Relaxed structures: amorphous Zn46In20Ga17Si17 oxide

A learned potential made each cell by melting and quenching, and DFT then relaxed it at 0 K.

A cell of the glass, with its volume free (Ga7In9O58Si7Zn20), relaxed in r2SCAN+rVV10:
101
Lattice="10.8069 0 0 0 10.8069 0 0 0 10.8069" pbc="T T T"
Zn 1.741 0.972 0.074
Zn 10.077 10.139 0.136
O 6.182 9.289 0.28
O 8.25 3.087 0.508
O 10.678 1.226 0.838
Ga 1.278 5.014 0.759
O 8.883 6.263 0.794
O 5.033 2.249 0.871
In 1.492 8.255 0.91
Zn 4.904 7.922 0.99
Zn 8.102 1.419 1.396
O 10.646 4.041 1.418
Ga 8.803 4.57 1.391
O 5.971 6.452 1.506
O 10.402 8.959 1.739
Zn 8.944 7.822 1.773
O 2.517 1.842 1.88
O 4.465 0.154 2.148
Si 4.116 1.779 2.127
O 1.833 5.902 2.342
O 1.991 9.81 2.277
In 0.585 2.361 2.549
O 7.855 5.103 2.928
Si 6.662 6.261 2.903
O 4.191 8.538 2.939
Si 3.444 9.968 2.991
O 7.554 7.717 3.223
O 7.819 1.138 3.26
Zn 0.345 9.646 3.492
O 4.592 2.385 3.556
O 10.526 0.65 3.73
O 9.679 2.971 3.725
O 1.753 3.658 3.891
Si 1.668 5.302 3.853
Si 9.174 1.471 4.167
O 5.687 6.03 4.166
Zn 4.178 7.242 4.331
O 3.174 10.77 4.441
Zn 6.35 2.043 4.473
O 0.214 5.829 4.514
O 9.739 8.425 4.523
In 9.05 4.724 4.671
Si 8.173 8.028 4.739
O 2.812 5.934 4.834
O 1.539 8.595 4.906
In 3.085 2.272 5.066
O 7.312 3.555 5.173
O 8.121 6.599 5.497
Ga 0.236 7.479 5.533
O 7.517 9.277 5.519
O 8.787 1.3 5.722
Zn 5.967 4.796 5.734
O 4.412 8.659 5.832
Ga 2.733 9.585 5.895
O 5.651 1.188 6.186
O 4.37 3.508 6.159
Zn 9.059 10.343 6.439
Zn 3.344 5.126 6.532
O 1.743 2.215 6.59
O 9.485 4.484 6.687
In 5.973 10.076 6.712
Zn 8.273 2.956 6.97
O 5.054 6.027 7.019
O 10.782 9.943 7.004
Zn 8.612 6.159 7.347
O 10.52 7.07 7.253
Zn 1.005 0.657 7.479
Ga 4.469 7.667 7.453
O 2.766 10.408 7.509
Ga 5.353 2.483 7.579
Zn 0.225 5.079 7.659
O 6.656 3.775 7.788
O 2.088 5.07 7.939
O 2.776 7.798 8.135
O 7.89 10.192 8.086
O 5.516 8.889 8.342
O 8.855 1.855 8.526
In 2.235 3.085 8.544
Zn 10.706 8.697 8.455
Zn 6.034 5.315 8.785
O 7.548 6.542 8.817
O 4.151 2.591 8.929
O 6.287 1.123 9.038
Si 7.859 0.714 9.067
O 0.857 1.691 9.191
Ga 2.776 9.399 9.203
O 10.248 4.645 9.389
Zn 2.848 6.34 9.524
In 7.283 8.475 9.519
O 4.553 5.506 9.929
O 9.348 8.426 9.881
O 0.989 9.498 9.94
Zn 9.815 6.45 9.959
In 10.032 2.725 10.111
O 3.28 0.084 10.197
In 5.222 0.277 10.633
O 8.295 0.282 10.596
Zn 4.316 3.74 10.579
O 1.033 6.554 10.564
O 2.3 3.805 10.672
O 3.328 8.135 10.722

A cell of the glass, with its volume free (Ga8In8O57Si7Zn19), relaxed in r2SCAN+rVV10:
99
Lattice="10.7344 0 0 0 10.7344 0 0 0 10.7344" pbc="T T T"
O 0.781 9.377 0.016
Si 7.666 1.646 0.089
Zn 6.291 4.65 0.203
Zn 10.048 10.628 0.171
O 7.545 6.238 0.3
O 8.649 9.156 0.305
O 9.318 1.683 0.358
O 9.767 4.685 0.547
Ga 3.683 6.692 0.534
Ga 0.664 7.658 0.595
O 3.998 2.177 0.703
O 5.975 9.023 1.372
Si 4.42 9.561 1.365
O 1.332 3.048 1.476
O 3.393 8.344 1.541
O 7.053 1.249 1.567
In 3.284 3.941 1.609
Zn 7.613 10.05 1.754
O 6.805 4.049 1.978
Zn 5.252 1.582 2.082
In 8.788 3.809 2.168
O 3.534 5.867 2.241
O 0.348 7.442 2.387
O 4.388 10.631 2.61
Si 0.939 2.913 3.081
Zn 9.964 8.734 3.139
O 10.088 2.554 3.177
O 4.492 2.987 3.243
O 8.883 10.228 3.155
Zn 2.959 7.208 3.444
Ga 6.132 3.764 3.667
O 1.401 4.317 3.747
O 9.249 5.04 3.812
Zn 0.256 6.01 3.817
O 1.789 1.758 3.874
O 7.342 2.488 4.307
O 6.171 5.398 4.419
Ga 4.479 10.077 4.411
Zn 7.998 6.209 4.626
O 3.33 8.694 4.552
In 7.906 0.471 4.738
O 9.519 7.669 4.787
Zn 3.595 2.473 4.932
Zn 9.104 3.175 4.931
O 6.26 9.885 4.861
O 1.722 6.582 5.036
O 3.724 0.654 5.463
In 0.903 0.846 5.485
O 0.47 9.495 5.527
O 9.64 1.359 5.73
Zn 2.142 4.84 5.744
Zn 2.067 8.243 5.976
Si 9.843 8.708 6.017
O 3.846 3.981 6.126
In 5.451 5.576 6.332
O 8.567 9.723 6.266
O 7.457 6.694 6.379
O 1.023 3.169 6.525
O 9.064 3.988 6.665
O 4.91 7.536 6.725
In 6.656 8.694 6.689
Zn 3.606 10.564 7.208
O 1.759 0.65 7.369
O 7.36 1.694 7.409
Si 10.514 3.85 7.38
Zn 9.03 6.245 7.405
O 10.096 7.961 7.448
Zn 9.065 0.768 7.577
O 0.234 5.373 7.657
O 2.588 8.855 7.824
O 5.376 10.049 7.764
O 5.95 4.525 8.036
O 3.192 5.91 7.987
Zn 7.595 3.532 8.169
Ga 3.907 7.59 8.265
Ga 6.104 0.835 8.436
Ga 1.55 2.161 8.373
O 7.61 8.301 8.594
O 10.449 2.76 8.665
In 4.09 4.064 8.662
O 10.057 10.413 8.805
O 4.412 1.671 8.897
O 8.614 5.126 8.929
Zn 1.346 9.949 8.945
Zn 1.544 5.644 8.985
Ga 9.327 8.703 9.147
O 2.154 3.655 9.27
O 7.179 0.431 9.868
O 2.022 1.024 9.895
O 4.733 7.567 9.93
O 9.975 7.061 10.114
O 7.197 3.053 10.181
Si 3.601 1.146 10.27
Si 8.96 5.774 10.346
In 6.727 8.122 10.4
O 1.93 6.533 10.616
Zn 0.068 3.06 10.658
O 4.393 4.889 10.7
O 4.161 10.418 10.722

A cell of the glass, with its volume free (Ga7In9O58Si7Zn20), relaxed in r2SCAN+rVV10:
101
Lattice="10.9805 0 0 0 10.9805 0 0 0 10.9805" pbc="T T T"
O 10.301 8.867 0.019
O 1.92 2.323 0.08
O 10.59 3.85 0.131
O 2.239 7.996 0.326
O 6.32 0.625 0.372
O 2.44 5.092 0.385
In 6.055 7.458 0.532
O 4.65 8.957 0.634
Zn 8.853 7.833 0.673
Ga 4.156 5.008 0.849
Zn 9.881 10.572 0.771
Zn 1.986 0.625 1.086
O 4.672 3.224 1.055
O 10.032 6.184 1.085
In 9.291 2.378 1.323
O 7.625 3.523 1.298
Zn 1.419 3.733 1.394
Zn 0.769 8.705 1.369
Zn 5.097 10.685 1.503
Zn 3.388 7.902 1.891
O 0.652 10.563 1.887
O 7.508 7.572 1.99
O 3.657 0.92 2.101
O 4.588 6.351 2.121
Si 4.091 2.449 2.414
O 8.925 0.131 2.489
Si 10.666 6.156 2.617
O 10.842 2.278 2.723
O 0.625 4.855 2.842
O 2.854 3.372 2.918
O 0.488 7.534 2.879
Zn 6.748 3.589 2.972
O 5.899 10.003 3.149
O 5.311 2.371 3.482
O 3.186 8.811 3.523
O 9.438 5.862 3.642
Ga 7.644 10.343 3.603
In 10.812 0.401 3.685
Zn 10.107 3.738 3.847
Ga 4.664 6.106 4.012
In 7.636 6.98 3.968
O 8.308 3.034 4.067
O 6.247 5.107 4.086
O 2.906 6.041 4.446
Ga 4.744 9.2 4.431
O 8.4 8.922 4.517
In 1.952 4.246 4.664
O 5.614 7.568 4.763
In 1.7 8.003 4.775
O 7.253 0.692 4.908
Zn 5.251 1.09 4.917
O 0.443 9.885 4.931
Si 8.22 1.94 5.283
O 9.726 1.334 5.49
O 1.881 2.194 5.542
O 10.966 4.179 5.543
O 4.612 10.466 5.705
Zn 6.966 4.596 5.927
Zn 9.95 5.793 5.855
O 0.122 7.285 5.945
O 8.069 6.25 5.983
In 9.888 8.967 5.966
O 4.53 2.164 6.392
O 3.074 8.093 6.366
Zn 0.121 2.409 6.497
O 7.489 2.776 6.507
Si 2.969 2.486 6.744
Zn 6.348 7.192 6.738
O 2.921 4.147 6.773
O 5.648 5.461 7.096
O 6.639 8.914 7.368
Zn 5.066 10.085 7.504
Zn 5.93 2.457 7.715
Si 2.921 7.912 7.927
Ga 4.131 4.946 7.95
O 9.529 8.933 7.982
O 2.444 1.873 8.132
O 10.478 2.36 8.246
O 3.105 6.37 8.547
O 4.131 8.789 8.681
Ga 7.847 9.043 8.709
O 5.323 0.685 8.808
O 1.647 8.491 8.75
Zn 9.096 1.359 8.913
O 4.811 3.539 9.054
Zn 10.798 8.144 9.181
O 7.83 10.867 9.163
O 7.262 2.292 9.433
O 10.955 6.165 9.64
Si 6.627 0.788 9.821
In 3.613 1.865 9.826
Zn 0.482 2.4 9.829
O 8.504 5.221 10.037
Zn 1.847 6.37 10.125
O 7.543 8.111 10.225
Ga 3.264 9.221 10.279
In 6.816 4.093 10.429
O 2.988 10.966 10.516
Si 9.987 5.286 10.619
O 9.898 1.191 10.744
O 5.479 5.652 10.676

A cell of the glass, with its volume free (Ga7In9O60Si8Zn20), relaxed in r2SCAN+rVV10:
104
Lattice="10.9075 0 0 0 10.9075 0 0 0 10.9075" pbc="T T T"
O 8.312 2.734 0.089
O 8.67 5.655 0.061
Si 10.309 5.6 0.319
In 6.872 10.451 0.327
Si 3.576 6.759 0.403
O 4.39 5.367 0.49
Si 3.865 9.647 0.626
O 4.509 8.119 0.671
O 8.016 8.77 0.703
O 2.934 1.591 1.008
O 5.696 2.703 1.036
In 0.974 0.298 1.146
In 7.165 6.935 1.093
O 10.529 9.565 1.099
Zn 1.04 8.133 1.251
O 5.01 10.596 1.345
O 10.599 2.052 1.366
O 2.432 9.621 1.36
O 2.468 6.727 1.568
Zn 8.662 2.065 1.88
O 10.776 5.269 1.87
Zn 5.111 4.423 1.973
O 7.85 0.333 2.086
Ga 4.425 1.422 2.123
Ga 10.805 3.528 2.474
O 6.403 5.698 2.513
Zn 9.094 9.026 2.493
O 8.799 7.047 2.661
O 9.05 3.535 3.169
O 0.889 8.032 3.221
O 0.823 0.211 3.291
O 5.858 1.383 3.431
O 1.314 2.833 3.436
O 4.164 3.666 3.417
Zn 10.549 6.58 3.524
Zn 2.541 6.977 3.512
Si 7.07 0.297 3.564
O 3.369 1.006 3.694
O 6.678 9.673 3.825
Si 1.804 1.346 3.895
In 7.921 5.552 3.956
Ga 0.539 9.502 4.247
Zn 2.593 4.13 4.307
O 1.385 5.605 4.383
O 9.645 9.421 4.365
Zn 5.567 2.995 4.504
O 8.075 0.943 4.665
O 3.809 7.576 4.869
Zn 8.693 2.726 4.953
O 7.114 3.923 5.189
In 5.909 8.383 5.221
O 9.801 6.016 5.31
O 7.232 6.88 5.384
O 1.729 1.234 5.503
O 1.716 9.278 5.606
Zn 9.06 10.552 5.793
O 10.232 3.395 5.911
Si 3.15 8.656 5.929
O 4.34 9.815 5.853
Ga 0.429 5.088 5.962
In 3.74 0.847 6.082
O 1.868 3.724 6.226
O 4.802 2.606 6.349
Ga 0.548 2.118 6.632
Zn 8.65 6.733 6.719
O 10.382 0.575 6.821
O 7.615 10.139 7.087
In 6.445 3.805 7.208
Zn 3.458 3.917 7.182
O 5.974 8.06 7.377
O 3.074 8.108 7.475
O 7.788 2.211 7.617
Zn 9.317 3.441 7.741
O 0.696 5.762 7.702
O 8.187 5.049 7.842
O 4.854 5.137 7.759
O 2.768 0.653 7.899
Si 7.179 8.866 8.089
O 0.083 2.752 8.374
O 8.532 7.946 8.355
Ga 7.682 0.584 8.509
Zn 4.687 7.07 8.453
Zn 10.887 0.044 8.56
Zn 1.368 7.29 8.601
Zn 2.533 9.725 8.56
Zn 1.227 4.312 8.89
O 0.657 9.076 8.949
O 3.003 3.458 9.131
O 6.631 9.721 9.322
Ga 7.545 5.517 9.489
O 9.103 0 9.583
O 6.401 3.899 9.642
Zn 4.489 4.578 9.685
In 2.937 1.458 9.825
O 3.052 6.837 9.758
O 6.448 1.235 9.922
O 6.319 6.743 9.964
O 3.687 10.225 10.031
O 0.902 0.906 10.07
In 9.706 8.856 10.147
Zn 10.371 2.39 10.313
O 10.905 4.368 10.385
Si 6.733 2.658 10.674
O 10.868 7.065 10.767

A cell of the glass, with its volume free (Ga8In8O58Si7Zn20), relaxed in r2SCAN+rVV10:
101
Lattice="10.9308 0 0 0 10.9308 0 0 0 10.9308" pbc="T T T"
O 10.824 6.306 0.042
O 7.758 0.741 0.194
Ga 5.937 1.377 0.237
O 3.787 1.952 0.189
O 5.469 5.191 0.242
O 5.165 10.638 0.422
O 10.511 3.202 0.634
O 3.432 8.005 0.845
Zn 0.558 9.661 1.038
O 1.407 0.624 1.125
O 9.629 9.117 1.134
Zn 9.557 7.169 1.191
Si 2.769 1.485 1.357
O 6.105 2.712 1.511
In 6.856 4.695 1.734
O 6.406 8.865 1.715
O 7.668 6.652 1.802
In 3.286 4.775 1.948
In 8.21 10.413 1.901
O 2.26 2.922 2.059
Ga 5.028 10.195 2.247
In 0.139 2.336 2.335
Si 2.922 8.02 2.346
O 1.379 8.483 2.385
O 3.636 0.758 2.602
O 9.567 0.877 2.654
O 8.503 4.099 2.74
Si 7.15 7.839 2.78
O 10.079 6.386 2.998
O 6.39 0.295 3.136
O 5.075 4.623 3.06
O 3.017 6.508 3.082
O 3.968 8.988 3.195
In 5.449 2.403 3.453
Si 9.564 4.973 3.585
O 8.2 8.824 3.555
O 10.879 3.983 3.744
Zn 0.098 7.871 3.748
O 6.313 7.252 4.051
Ga 10.25 0.246 4.239
O 0.837 1.455 4.173
Ga 2.674 1.042 4.369
In 4.647 6.143 4.528
O 0.038 9.599 4.502
O 3.767 2.494 4.638
Ga 7.077 0.392 5.004
O 6.801 2.233 5.008
O 8.911 5.118 5.104
Zn 4.342 9.254 5.276
O 8.885 0.441 5.475
Zn 7.333 8.406 5.463
O 2.982 10.568 5.465
In 0.6 3.345 5.613
Zn 8.169 3.345 5.678
O 0.306 7.279 5.712
O 6.13 9.906 5.664
O 3.801 7.494 5.825
O 5.053 4.773 6.055
O 2.005 4.861 6.106
Zn 2.073 6.867 6.09
Zn 3.533 3.387 6.331
Zn 9.617 6.426 6.304
Zn 10.45 9.062 6.266
O 1.855 2.066 6.587
O 8.744 8.232 6.738
O 9.789 3.043 6.777
Zn 2.047 0.131 6.998
O 6.946 6.454 7.048
Si 6.07 5.128 7.247
Zn 9.585 1.082 7.278
O 0.091 10.541 7.293
O 6.987 3.753 7.416
O 7.673 1.222 7.997
Zn 2.031 5.012 8.096
O 3.293 3.503 8.286
O 9.776 6.376 8.316
Ga 8.015 7.463 8.37
Zn 9.756 4.31 8.492
Zn 1.711 2.309 8.611
Si 7.25 2.642 8.628
O 5.3 5.233 8.692
O 1.902 6.835 8.67
O 2.078 0.475 8.937
O 0.645 3.907 8.959
Ga 0.474 10.554 9.152
O 7.471 9.01 9.292
O 9.941 0.698 9.438
Ga 0.213 7.2 9.418
Zn 8.197 10.71 9.368
O 8.418 3.343 9.513
O 5.926 2.429 9.569
O 7.482 6.35 9.817
O 5.032 7.519 9.801
Si 5.907 6.18 9.926
In 4.246 3.698 10.045
O 0.551 8.946 9.986
Zn 3.08 7.16 10.161
Zn 5.965 9.032 10.57
Zn 9.301 2.038 10.735
Zn 0.699 4.554 10.844
O 2.71 5.002 10.923

A cell of the glass, with its volume free (Ga7In9O60Si8Zn20), relaxed in r2SCAN+rVV10:
104
Lattice="10.7735 0 0 0 10.7735 0 0 0 10.7735" pbc="T T T"
Zn 7.385 5.357 0.011
O 6.062 9.724 0.157
O 4.2 3.04 0.289
In 4.981 0.927 0.437
O 1.299 9.173 0.392
Zn 1.878 0.4 0.491
O 0.383 3.808 0.561
O 5.524 5.581 0.554
Ga 10.74 5.574 0.601
O 4.009 8.047 0.655
O 8.901 9.048 0.693
O 8.194 1.102 0.804
Si 4.214 6.452 0.87
O 8.939 5.854 1.079
O 0.215 1.227 1.229
O 7.15 3.531 1.297
Zn 5.273 3.946 1.774
In 9.672 10.575 1.846
O 3.306 0.68 1.9
Si 7.546 2.096 1.915
In 7.086 8.992 1.877
O 1.017 6.359 1.992
Ga 1.076 8.237 2.019
Zn 3.78 9.449 2.074
O 6.097 1.388 2.383
In 0.012 2.91 2.478
O 3.915 6.199 2.457
O 2.123 3.608 2.641
O 6.804 7.149 2.749
Ga 2.358 5.395 2.983
O 10.738 9.202 3.048
O 8.688 2.083 3.128
In 8.355 5.801 3.079
O 5.369 9.559 3.109
Ga 2.883 1.978 3.205
O 2.549 8.495 3.249
O 8.235 10.054 3.33
O 4.625 3.831 3.566
O 10.105 4.473 3.712
O 1.103 1.544 3.888
Zn 5.327 7.18 3.917
Ga 5.402 0.437 3.954
O 7.186 4.285 3.973
Zn 9.438 8.828 4.435
O 3.852 1.279 4.577
O 2.035 6.326 4.611
O 9.285 6.926 4.631
Si 5.729 4.225 4.725
Zn 8.311 0.582 4.798
Zn 8.776 3.413 4.848
Si 2.628 7.888 4.772
Zn 0.146 5.826 4.932
O 5.444 5.726 5.306
O 4.144 7.909 5.34
O 6.483 0.442 5.422
Si 0.733 1.725 5.459
O 9.881 1.897 5.592
O 1.693 8.721 5.808
O 5.566 3.152 5.918
Zn 3.613 2.646 6.06
O 1.617 2.946 6.098
O 9.062 9.957 6.086
O 0.9 0.383 6.394
O 8.291 4.35 6.437
Zn 8.653 6.186 6.433
O 10.707 5.793 6.846
O 7.25 7.47 6.777
Si 1.917 9.95 6.877
In 5.245 6.933 7.045
O 3.376 10.564 7.099
In 5.933 1.283 7.225
Zn 9.643 0.728 7.337
Ga 8.216 8.92 7.357
Zn 0.642 4.094 7.552
O 7.912 1.707 7.654
O 4.21 2.336 7.897
Ga 8.36 3.488 8.025
Zn 0.431 7.14 8.128
O 1.388 9.43 8.334
O 4.499 5.4 8.375
O 2.453 7.035 8.385
O 9.614 8.33 8.393
O 7.088 9.828 8.545
Zn 3.008 1.02 8.62
O 10.069 3.237 8.593
O 4.955 8.308 8.717
O 2.092 4.356 8.816
Si 3.005 5.649 9.001
O 7.194 4.36 9.15
O 9.777 0.423 9.251
In 5.295 3.568 9.301
O 6.078 1.544 9.548
In 3.011 8.717 9.606
Si 6.281 8.788 9.579
Zn 7.856 0.703 9.655
Zn 10.648 9.553 9.665
O 1.696 1.724 9.797
O 0.005 6.709 9.999
O 7.117 7.456 9.958
Zn 10.568 2.09 10.065
O 3.542 10.627 10.133
Zn 9.027 7.558 10.231
Zn 2.263 3.391 10.638
O 3.061 5.778 10.661
